Relaxed crystal structures

ZrNbC (Pnma), relaxed in r2SCAN:
{"group": "Pnma", "cell": {"a": 11.024, "b": 3.272, "c": 5.189}, "sites": [["Zr", "4c", 0.2188, 0.25, 0.196], ["Nb", "4c", 0.0286, 0.25, 0.7556], ["C", "4c", 0.3818, 0.25, 0.4651]]}

HfNbC (Pnma), relaxed in r2SCAN:
{"group": "Pnma", "cell": {"a": 10.896, "b": 3.248, "c": 5.141}, "sites": [["Hf", "4c", 0.2173, 0.25, 0.2006], ["Nb", "4c", 0.0299, 0.25, 0.7528], ["C", "4c", 0.379, 0.25, 0.4697]]}

ZrTaC (Pnma), relaxed in r2SCAN:
{"group": "Pnma", "cell": {"a": 11.063, "b": 3.245, "c": 5.128}, "sites": [["Zr", "4c", 0.2154, 0.25, 0.2105], ["Ta", "4c", 0.0311, 0.25, 0.7518], ["C", "4c", 0.383, 0.25, 0.4712]]}

TiTaC (Pnma), relaxed in r2SCAN:
{"group": "Pnma", "cell": {"a": 10.391, "b": 3.131, "c": 4.956}, "sites": [["Ti", "4c", 0.2167, 0.25, 0.1997], ["Ta", "4c", 0.0302, 0.25, 0.746], ["C", "4c", 0.371, 0.25, 0.4755]]}

TiVC (Pnma), relaxed in r2SCAN:
{"group": "Pnma", "cell": {"a": 10.033, "b": 3.02, "c": 4.739}, "sites": [["Ti", "4c", 0.2196, 0.25, 0.1834], ["V", "4c", 0.0262, 0.25, 0.7519], ["C", "4c", 0.3797, 0.25, 0.4586]]}
